Relaxed surfaces of AlTi3N4 (Pm-3m)

Miller indices refer to the conventional cell with roughly a = 4.2 Å. A slab's termination, or an adsorbate's site, needn't be the most stable one. Unless it was free, the lattice is the bulk crystal's, which may come from another functional.

A (100) slab (3 Al, 12 N and 9 Ti atoms), relaxed in r2SCAN with the first 12 atoms held:
24
Lattice="4.2012 0 0 0 4.2012 0 0 0 25.203" pbc="T T F"
N 2.101 0 6.053
N 0 2.101 6.053
Al 0 0 6.182
Ti 2.101 2.101 6.239
N 0 0 8.223
Ti 2.101 0 8.215
Ti 0 2.101 8.215
N 2.101 2.101 8.199
Al 0 0 10.301
N 2.101 0 10.301
N 0 2.101 10.301
Ti 2.101 2.101 10.301
N 0 0 12.399
Ti 2.101 0 12.417
Ti 0 2.101 12.417
N 2.101 2.101 12.372
Al 0 0 14.467
N 2.101 0 14.494
N 0 2.101 14.494
Ti 2.101 2.101 14.474
N 0 0 16.451
Ti 2.101 0 16.479
Ti 0 2.101 16.479
N 2.101 2.101 16.745

A (100) slab (3 Al, 12 N and 9 Ti atoms), relaxed in r2SCAN with the first 12 atoms held:
24
Lattice="4.2012 0 0 0 4.2012 0 0 0 25.203" pbc="T T F"
N 2.101 2.101 5.956
Ti 2.101 0 6.222
Ti 0 2.101 6.222
N 0 0 6.253
Al 0 0 8.239
N 2.101 0 8.211
N 0 2.101 8.211
Ti 2.101 2.101 8.22
N 0 0 10.301
Ti 2.101 0 10.301
Ti 0 2.101 10.301
N 2.101 2.101 10.301
Al 0 0 12.384
N 2.101 0 12.382
N 0 2.101 12.382
Ti 2.101 2.101 12.466
N 0 0 14.48
Ti 2.101 0 14.485
Ti 0 2.101 14.485
N 2.101 2.101 14.521
Al 0 0 16.521
Ti 2.101 2.101 16.468
N 2.101 0 16.652
N 0 2.101 16.652

A (100) slab with H added as an adsorbate (12 Al, 1 H, 48 N and 36 Ti atoms), relaxed in r2SCAN with the first 48 atoms held:
97
Lattice="8.4024 0 0 0 8.4024 0 0 0 25.203" pbc="T T F"
N 2.101 2.101 5.956
N 6.302 2.101 5.956
N 2.101 6.302 5.956
N 6.302 6.302 5.956
Ti 2.101 0 6.222
Ti 6.302 0 6.222
Ti 0 2.101 6.222
Ti 4.201 2.101 6.222
Ti 2.101 4.201 6.222
Ti 6.302 4.201 6.222
Ti 0 6.302 6.222
Ti 4.201 6.302 6.222
N 0 0 6.253
N 4.201 0 6.253
N 0 4.201 6.253
N 4.201 4.201 6.253
Al 0 0 8.239
N 2.101 0 8.211
Al 4.201 0 8.239
N 6.302 0 8.211
N 0 2.101 8.211
Ti 2.101 2.101 8.22
N 4.201 2.101 8.211
Ti 6.302 2.101 8.22
Al 0 4.201 8.239
N 2.101 4.201 8.211
Al 4.201 4.201 8.239
N 6.302 4.201 8.211
N 0 6.302 8.211
Ti 2.101 6.302 8.22
N 4.201 6.302 8.211
Ti 6.302 6.302 8.22
N 0 0 10.301
Ti 2.101 0 10.301
N 4.201 0 10.301
Ti 6.302 0 10.301
Ti 0 2.101 10.301
N 2.101 2.101 10.301
Ti 4.201 2.101 10.301
N 6.302 2.101 10.301
N 0 4.201 10.301
Ti 2.101 4.201 10.301
N 4.201 4.201 10.301
Ti 6.302 4.201 10.301
Ti 0 6.302 10.301
N 2.101 6.302 10.301
Ti 4.201 6.302 10.301
N 6.302 6.302 10.301
Al 0 0 12.361
N 2.116 0 12.379
Al 4.201 0 12.417
N 6.287 0 12.379
N 0 2.116 12.379
Ti 2.101 2.101 12.448
N 4.201 2.107 12.38
Ti 6.302 2.101 12.448
Al 0 4.201 12.417
N 2.107 4.201 12.38
Al 4.201 4.201 12.371
N 6.296 4.201 12.38
N 0 6.287 12.379
Ti 2.101 6.302 12.448
N 4.201 6.296 12.38
Ti 6.302 6.302 12.448
N 0 0 14.357
Ti 2.031 0 14.507
N 4.201 0 14.463
Ti 6.371 0 14.507
Ti 0 2.031 14.507
N 2.097 2.097 14.518
Ti 4.201 2.123 14.48
N 6.306 2.097 14.518
N 0 4.201 14.463
Ti 2.123 4.201 14.48
N 4.201 4.201 14.459
Ti 6.279 4.201 14.48
N 2.097 6.306 14.518
Ti 4.201 6.279 14.48
N 6.306 6.306 14.518
Ti 0 6.371 14.507
Al 4.201 0 16.495
Ti 2.097 2.097 16.468
Ti 6.305 2.097 16.468
Al 0 4.201 16.495
Al 4.201 4.201 16.527
Ti 2.097 6.305 16.468
Ti 6.305 6.305 16.468
N 2.151 0 16.642
N 6.251 0 16.642
N 4.201 2.123 16.624
N 0 2.151 16.642
N 2.123 4.201 16.624
N 6.279 4.201 16.624
N 0 6.251 16.642
N 4.201 6.279 16.624
Al 0 0 17.122
H 0 0 18.703

A (100) slab (12 Al, 48 N and 36 Ti atoms), relaxed in r2SCAN with the first 48 atoms held:
96
Lattice="8.4024 0 0 0 8.4024 0 0 0 25.203" pbc="T T F"
N 2.101 2.101 5.956
N 6.302 2.101 5.956
N 2.101 6.302 5.956
N 6.302 6.302 5.956
Ti 2.101 0 6.222
Ti 6.302 0 6.222
Ti 0 2.101 6.222
Ti 4.201 2.101 6.222
Ti 2.101 4.201 6.222
Ti 6.302 4.201 6.222
Ti 0 6.302 6.222
Ti 4.201 6.302 6.222
N 0 0 6.253
N 4.201 0 6.253
N 0 4.201 6.253
N 4.201 4.201 6.253
Al 0 0 8.239
N 2.101 0 8.211
Al 4.201 0 8.239
N 6.302 0 8.211
N 0 2.101 8.211
Ti 2.101 2.101 8.22
N 4.201 2.101 8.211
Ti 6.302 2.101 8.22
Al 0 4.201 8.239
N 2.101 4.201 8.211
Al 4.201 4.201 8.239
N 6.302 4.201 8.211
N 0 6.302 8.211
Ti 2.101 6.302 8.22
N 4.201 6.302 8.211
Ti 6.302 6.302 8.22
N 0 0 10.301
Ti 2.101 0 10.301
N 4.201 0 10.301
Ti 6.302 0 10.301
Ti 0 2.101 10.301
N 2.101 2.101 10.301
Ti 4.201 2.101 10.301
N 6.302 2.101 10.301
N 0 4.201 10.301
Ti 2.101 4.201 10.301
N 4.201 4.201 10.301
Ti 6.302 4.201 10.301
Ti 0 6.302 10.301
N 2.101 6.302 10.301
Ti 4.201 6.302 10.301
N 6.302 6.302 10.301
Al 0 0 12.379
N 2.1 0 12.379
Al 4.201 0 12.383
N 6.302 0 12.379
N 0 2.1 12.379
N 4.201 2.1 12.378
Al 0 4.201 12.383
N 2.1 4.201 12.378
Al 4.201 4.201 12.379
N 6.302 4.201 12.378
N 0 6.302 12.379
N 4.201 6.302 12.378
Ti 2.1 2.1 12.454
Ti 6.302 2.1 12.454
Ti 2.1 6.302 12.454
Ti 6.302 6.302 12.454
N 0 0 14.472
Ti 2.098 0 14.474
N 4.201 0 14.471
Ti 6.304 0 14.474
Ti 0 2.098 14.474
N 2.101 2.101 14.516
Ti 4.201 2.101 14.472
N 6.302 2.101 14.516
N 0 4.201 14.471
Ti 2.101 4.201 14.472
N 4.201 4.201 14.471
Ti 6.301 4.201 14.472
Ti 0 6.304 14.474
N 2.101 6.302 14.516
Ti 4.201 6.301 14.472
N 6.302 6.302 14.516
Al 0 0 16.51
Al 4.201 0 16.507
Ti 2.101 2.101 16.459
Ti 6.302 2.101 16.459
Al 0 4.201 16.507
Al 4.201 4.201 16.508
Ti 2.101 6.302 16.459
Ti 6.302 6.302 16.459
N 2.102 0 16.639
N 6.301 0 16.639
N 0 2.102 16.639
N 4.201 2.1 16.64
N 2.1 4.201 16.64
N 6.303 4.201 16.64
N 0 6.301 16.639
N 4.201 6.303 16.64

A (100) slab with N added as an adsorbate (12 Al, 49 N and 36 Ti atoms), relaxed in r2SCAN with the first 48 atoms held:
97
Lattice="8.4024 0 0 0 8.4024 0 0 0 25.203" pbc="T T F"
N 2.101 2.101 5.956
N 6.302 2.101 5.956
N 2.101 6.302 5.956
N 6.302 6.302 5.956
Ti 2.101 0 6.222
Ti 6.302 0 6.222
Ti 0 2.101 6.222
Ti 4.201 2.101 6.222
Ti 2.101 4.201 6.222
Ti 6.302 4.201 6.222
Ti 0 6.302 6.222
Ti 4.201 6.302 6.222
N 0 0 6.253
N 4.201 0 6.253
N 0 4.201 6.253
N 4.201 4.201 6.253
Al 0 0 8.239
N 2.101 0 8.211
Al 4.201 0 8.239
N 6.302 0 8.211
N 0 2.101 8.211
Ti 2.101 2.101 8.22
N 4.201 2.101 8.211
Ti 6.302 2.101 8.22
Al 0 4.201 8.239
N 2.101 4.201 8.211
Al 4.201 4.201 8.239
N 6.302 4.201 8.211
N 0 6.302 8.211
Ti 2.101 6.302 8.22
N 4.201 6.302 8.211
Ti 6.302 6.302 8.22
N 0 0 10.301
Ti 2.101 0 10.301
N 4.201 0 10.301
Ti 6.302 0 10.301
Ti 0 2.101 10.301
N 2.101 2.101 10.301
Ti 4.201 2.101 10.301
N 6.302 2.101 10.301
N 0 4.201 10.301
Ti 2.101 4.201 10.301
N 4.201 4.201 10.301
Ti 6.302 4.201 10.301
Ti 0 6.302 10.301
N 2.101 6.302 10.301
Ti 4.201 6.302 10.301
N 6.302 6.302 10.301
Al 0.006 0.006 12.385
N 2.118 0.001 12.389
Al 4.205 0.01 12.42
N 6.297 0.002 12.387
N 0.001 2.118 12.389
Ti 2.091 2.091 12.415
N 4.2 2.098 12.381
Al 0.01 4.205 12.42
N 2.098 4.2 12.381
Al 4.188 4.188 12.388
N 6.295 4.197 12.373
N 0.002 6.297 12.387
N 4.197 6.295 12.373
Ti 6.299 6.299 12.447
Ti 6.313 2.099 12.457
Ti 2.099 6.313 12.457
N 0.01 0.01 14.366
N 4.231 0.005 14.437
N 0.005 4.231 14.437
N 4.177 4.177 14.41
N 2.107 2.107 14.537
Ti 4.117 2.102 14.493
N 6.313 2.088 14.529
Ti 2.102 4.117 14.493
Ti 6.29 4.208 14.471
N 2.088 6.313 14.529
Ti 4.208 6.29 14.471
N 6.288 6.288 14.512
Ti 8.358 6.374 14.515
Ti 6.374 8.358 14.515
Ti 2.06 0.081 14.559
Ti 0.081 2.06 14.559
Al 4.259 0.171 16.501
Ti 6.32 2.182 16.466
Al 4.056 4.056 16.523
Al 0.171 4.259 16.501
Ti 6.118 6.118 16.454
Ti 2.182 6.32 16.466
N 4.266 2.113 16.622
N 8.315 2.397 16.575
N 6.155 4.165 16.585
N 2.113 4.266 16.622
N 4.165 6.155 16.585
N 2.397 8.315 16.575
N 8.34 6.198 16.737
N 6.198 8.34 16.737
Ti 1.5 1.5 17.365
Al 7.902 7.902 17.447
N 0.538 0.538 18.45

A (100) slab with N added as an adsorbate (12 Al, 49 N and 36 Ti atoms), relaxed in r2SCAN with the first 48 atoms held:
97
Lattice="8.4024 0 0 0 8.4024 0 0 0 25.203" pbc="T T F"
N 2.101 2.101 5.956
N 6.302 2.101 5.956
N 2.101 6.302 5.956
N 6.302 6.302 5.956
Ti 2.101 0 6.222
Ti 6.302 0 6.222
Ti 0 2.101 6.222
Ti 4.201 2.101 6.222
Ti 2.101 4.201 6.222
Ti 6.302 4.201 6.222
Ti 0 6.302 6.222
Ti 4.201 6.302 6.222
N 0 0 6.253
N 4.201 0 6.253
N 0 4.201 6.253
N 4.201 4.201 6.253
Al 0 0 8.239
N 2.101 0 8.211
Al 4.201 0 8.239
N 6.302 0 8.211
N 0 2.101 8.211
Ti 2.101 2.101 8.22
N 4.201 2.101 8.211
Ti 6.302 2.101 8.22
Al 0 4.201 8.239
N 2.101 4.201 8.211
Al 4.201 4.201 8.239
N 6.302 4.201 8.211
N 0 6.302 8.211
Ti 2.101 6.302 8.22
N 4.201 6.302 8.211
Ti 6.302 6.302 8.22
N 0 0 10.301
Ti 2.101 0 10.301
N 4.201 0 10.301
Ti 6.302 0 10.301
Ti 0 2.101 10.301
N 2.101 2.101 10.301
Ti 4.201 2.101 10.301
N 6.302 2.101 10.301
N 0 4.201 10.301
Ti 2.101 4.201 10.301
N 4.201 4.201 10.301
Ti 6.302 4.201 10.301
Ti 0 6.302 10.301
N 2.101 6.302 10.301
Ti 4.201 6.302 10.301
N 6.302 6.302 10.301
Al 0.004 0.004 12.367
N 2.1 -0.001 12.4
Al 4.201 0 12.405
N 6.308 0.001 12.382
N 0.002 2.089 12.389
N 4.197 2.087 12.377
Ti 6.304 2.097 12.444
Al 0.003 4.2 12.4
N 2.098 4.194 12.371
Al 4.192 4.197 12.368
N 6.298 4.2 12.361
N 0 6.319 12.379
N 4.198 6.307 12.375
Ti 6.302 6.307 12.446
Ti 2.092 2.085 12.459
Ti 2.097 6.304 12.455
N 4.191 4.185 14.413
Ti 6.272 4.204 14.442
N 8.395 4.222 14.415
N 0.005 0.001 14.546
N 4.219 0.001 14.486
Ti 4.182 2.116 14.469
N 6.301 2.104 14.51
Ti 8.398 2.077 14.519
Ti 2.112 4.175 14.466
Ti 0 6.345 14.478
N 2.1 6.283 14.518
Ti 4.194 6.273 14.481
N 6.294 6.3 14.507
Ti 2.085 8.383 14.513
Ti 6.345 8.4 14.47
N 2.091 2.077 14.554
Ti 6.196 6.2 16.449
Al 4.335 0.164 16.535
Ti 6.356 2.205 16.457
Al 4.173 4.132 16.504
Al 0.011 4.272 16.47
Ti 2.19 6.205 16.46
Ti 2.005 2.032 16.575
N 4.213 2.156 16.634
N 8.315 2.377 16.589
N 2.112 4.166 16.615
N 6.239 4.213 16.593
N 4.207 6.136 16.611
N 8.384 6.233 16.647
Al 8.176 8.181 16.728
N 2.461 8.276 16.677
N 6.272 8.402 16.702
N 1.364 0.431 17.465

A (100) slab (12 Al, 48 N and 36 Ti atoms), relaxed in r2SCAN with the first 48 atoms held:
96
Lattice="8.4024 0 0 0 8.4024 0 0 0 25.203" pbc="T T F"
N 2.101 2.101 5.956
N 6.302 2.101 5.956
N 2.101 6.302 5.956
N 6.302 6.302 5.956
Ti 2.101 0 6.222
Ti 6.302 0 6.222
Ti 0 2.101 6.222
Ti 4.201 2.101 6.222
Ti 2.101 4.201 6.222
Ti 6.302 4.201 6.222
Ti 0 6.302 6.222
Ti 4.201 6.302 6.222
N 0 0 6.253
N 4.201 0 6.253
N 0 4.201 6.253
N 4.201 4.201 6.253
Al 0 0 8.239
N 2.101 0 8.211
Al 4.201 0 8.239
N 6.302 0 8.211
N 0 2.101 8.211
Ti 2.101 2.101 8.22
N 4.201 2.101 8.211
Ti 6.302 2.101 8.22
Al 0 4.201 8.239
N 2.101 4.201 8.211
Al 4.201 4.201 8.239
N 6.302 4.201 8.211
N 0 6.302 8.211
Ti 2.101 6.302 8.22
N 4.201 6.302 8.211
Ti 6.302 6.302 8.22
N 0 0 10.301
Ti 2.101 0 10.301
N 4.201 0 10.301
Ti 6.302 0 10.301
Ti 0 2.101 10.301
N 2.101 2.101 10.301
Ti 4.201 2.101 10.301
N 6.302 2.101 10.301
N 0 4.201 10.301
Ti 2.101 4.201 10.301
N 4.201 4.201 10.301
Ti 6.302 4.201 10.301
Ti 0 6.302 10.301
N 2.101 6.302 10.301
Ti 4.201 6.302 10.301
N 6.302 6.302 10.301
N 2.122 0.001 12.38
Al 4.209 0.005 12.423
N 6.288 0 12.381
N 0.001 2.122 12.38
Ti 2.096 2.096 12.442
N 4.201 2.106 12.378
Ti 6.308 2.101 12.447
Al 0.005 4.209 12.423
N 2.106 4.201 12.378
Al 4.195 4.195 12.375
N 6.292 4.199 12.374
N 0 6.288 12.381
Ti 2.101 6.308 12.447
N 4.199 6.292 12.374
Ti 6.298 6.298 12.438
Al 8.399 8.399 12.368
N 0.002 0.002 14.325
N 4.218 0.002 14.427
N 0.002 4.218 14.427
N 4.193 4.193 14.415
Ti 8.401 2.034 14.538
N 2.094 2.094 14.527
Ti 4.205 2.121 14.488
N 6.313 2.086 14.528
Ti 2.121 4.205 14.488
Ti 6.279 4.186 14.475
N 2.086 6.313 14.528
Ti 4.186 6.279 14.475
N 6.294 6.294 14.504
Ti 8.391 6.384 14.547
Ti 2.034 8.401 14.538
Ti 6.384 8.391 14.547
Al 4.244 0.08 16.496
Ti 2.031 2.031 16.493
Ti 6.378 2.125 16.491
Al 0.08 4.244 16.496
Al 4.153 4.153 16.518
Ti 6.193 6.193 16.455
Ti 2.125 6.378 16.491
N 2.336 0.002 16.615
N 4.206 2.148 16.592
N 0.002 2.336 16.615
N 2.148 4.206 16.592
N 6.201 4.178 16.591
N 4.178 6.201 16.591
N 8.363 6.176 16.674
N 6.176 8.363 16.674
Al 7.89 7.89 17.829

A (100) slab with OH added as an adsorbate (12 Al, 1 H, 48 N, 1 O and 36 Ti atoms), relaxed in r2SCAN with the first 48 atoms held:
98
Lattice="8.4024 0 0 0 8.4024 0 0 0 25.203" pbc="T T F"
N 2.101 2.101 5.956
N 6.302 2.101 5.956
N 2.101 6.302 5.956
N 6.302 6.302 5.956
Ti 2.101 0 6.222
Ti 6.302 0 6.222
Ti 0 2.101 6.222
Ti 4.201 2.101 6.222
Ti 2.101 4.201 6.222
Ti 6.302 4.201 6.222
Ti 0 6.302 6.222
Ti 4.201 6.302 6.222
N 0 0 6.253
N 4.201 0 6.253
N 0 4.201 6.253
N 4.201 4.201 6.253
Al 0 0 8.239
N 2.101 0 8.211
Al 4.201 0 8.239
N 6.302 0 8.211
N 0 2.101 8.211
Ti 2.101 2.101 8.22
N 4.201 2.101 8.211
Ti 6.302 2.101 8.22
Al 0 4.201 8.239
N 2.101 4.201 8.211
Al 4.201 4.201 8.239
N 6.302 4.201 8.211
N 0 6.302 8.211
Ti 2.101 6.302 8.22
N 4.201 6.302 8.211
Ti 6.302 6.302 8.22
N 0 0 10.301
Ti 2.101 0 10.301
N 4.201 0 10.301
Ti 6.302 0 10.301
Ti 0 2.101 10.301
N 2.101 2.101 10.301
Ti 4.201 2.101 10.301
N 6.302 2.101 10.301
N 0 4.201 10.301
Ti 2.101 4.201 10.301
N 4.201 4.201 10.301
Ti 6.302 4.201 10.301
Ti 0 6.302 10.301
N 2.101 6.302 10.301
Ti 4.201 6.302 10.301
N 6.302 6.302 10.301
Al 0.001 0.001 12.359
N 2.118 0 12.379
Al 4.2 0 12.414
N 6.287 0 12.376
N 0 2.117 12.38
Ti 2.099 2.101 12.448
N 4.2 2.109 12.379
Ti 6.302 2.101 12.447
Al 0.001 4.201 12.416
N 2.104 4.201 12.382
Al 4.198 4.2 12.371
N 6.297 4.201 12.378
N 0 6.287 12.378
Ti 2.099 6.302 12.448
N 4.2 6.293 12.378
Ti 6.301 6.301 12.445
N -0.001 0 14.35
Ti 2.036 0 14.51
N 4.209 0 14.456
Ti 6.369 0 14.495
Ti 8.401 2.028 14.51
N 2.094 2.095 14.521
Ti 4.2 2.124 14.478
N 6.305 2.097 14.516
N 0 4.204 14.468
Ti 2.117 4.202 14.484
N 4.197 4.2 14.456
Ti 6.28 4.199 14.475
N 2.094 6.307 14.52
Ti 4.197 6.278 14.476
N 6.302 6.303 14.512
Ti 8.401 6.376 14.502
Al 4.22 0.011 16.494
Ti 2.08 2.062 16.472
Ti 6.307 2.123 16.464
Al 0.019 4.209 16.5
Al 4.171 4.192 16.523
Ti 2.102 6.338 16.474
Ti 6.275 6.267 16.46
N 4.204 2.141 16.621
N 2.102 4.203 16.624
N 6.292 4.201 16.623
N 4.2 6.255 16.62
N 8.389 6.291 16.646
N 2.218 8.401 16.628
N 6.245 8.397 16.645
N 8.394 2.138 16.655
Al 8.232 8.321 17.14
O 8.392 8.284 18.852
H 0.064 0.695 19.347

A (100) slab with OH added as an adsorbate (12 Al, 1 H, 48 N, 1 O and 36 Ti atoms), relaxed in r2SCAN with the first 48 atoms held:
98
Lattice="8.4024 0 0 0 8.4024 0 0 0 25.203" pbc="T T F"
N 2.101 0 6.053
N 6.302 0 6.053
N 0 2.101 6.053
N 4.201 2.101 6.053
N 2.101 4.201 6.053
N 6.302 4.201 6.053
N 0 6.302 6.053
N 4.201 6.302 6.053
Al 0 0 6.182
Al 4.201 0 6.182
Ti 2.101 2.101 6.239
Ti 6.302 2.101 6.239
Al 0 4.201 6.182
Al 4.201 4.201 6.182
Ti 2.101 6.302 6.239
Ti 6.302 6.302 6.239
N 0 0 8.223
Ti 2.101 0 8.215
N 4.201 0 8.223
Ti 6.302 0 8.215
Ti 0 2.101 8.215
N 2.101 2.101 8.199
Ti 4.201 2.101 8.215
N 6.302 2.101 8.199
N 0 4.201 8.223
Ti 2.101 4.201 8.215
N 4.201 4.201 8.223
Ti 6.302 4.201 8.215
Ti 0 6.302 8.215
N 2.101 6.302 8.199
Ti 4.201 6.302 8.215
N 6.302 6.302 8.199
Al 0 0 10.301
N 2.101 0 10.301
Al 4.201 0 10.301
N 6.302 0 10.301
N 0 2.101 10.301
Ti 2.101 2.101 10.301
N 4.201 2.101 10.301
Ti 6.302 2.101 10.301
Al 0 4.201 10.301
N 2.101 4.201 10.301
Al 4.201 4.201 10.301
N 6.302 4.201 10.301
N 0 6.302 10.301
Ti 2.101 6.302 10.301
N 4.201 6.302 10.301
Ti 6.302 6.302 10.301
N 0 0.002 12.396
Ti 2.097 0.006 12.418
N 4.201 0 12.393
Ti 6.306 0.006 12.418
N 2.099 2.101 12.365
Ti 4.201 2.101 12.412
N 6.304 2.101 12.368
Ti 8.401 2.1 12.405
N 0 4.199 12.396
Ti 2.097 4.195 12.418
N 4.201 4.201 12.393
Ti 6.306 4.196 12.418
Ti 0.001 6.302 12.426
N 2.1 6.302 12.364
Ti 4.201 6.302 12.412
N 6.303 6.302 12.364
N 2.105 0.002 14.494
Al 4.201 0.001 14.459
N 6.299 0.003 14.494
Al 0.001 0.053 14.483
N 0.002 2.1 14.507
Ti 2.078 2.101 14.457
N 4.202 2.101 14.49
Ti 6.325 2.101 14.46
Al 0.001 4.148 14.483
N 2.105 4.199 14.494
Al 4.201 4.2 14.459
N 6.299 4.198 14.494
N 0.001 6.302 14.495
Ti 2.09 6.302 14.453
N 4.202 6.302 14.491
Ti 6.313 6.302 14.452
N 0.001 0.003 16.438
N 0.001 4.198 16.438
N 4.202 4.202 16.442
N 4.202 8.401 16.442
Ti 4.199 2.101 16.465
Ti 2.098 4.204 16.476
Ti 6.305 4.206 16.473
Ti 0.002 6.302 16.47
Ti 4.201 6.302 16.473
Ti 2.098 8.4 16.476
Ti 6.305 8.398 16.473
N 2.13 2.101 16.692
N 6.274 2.101 16.707
N 2.099 6.302 16.73
N 6.305 6.302 16.733
Ti 0.01 2.101 16.809
O 0.041 2.101 18.675
H 7.604 2.101 19.141
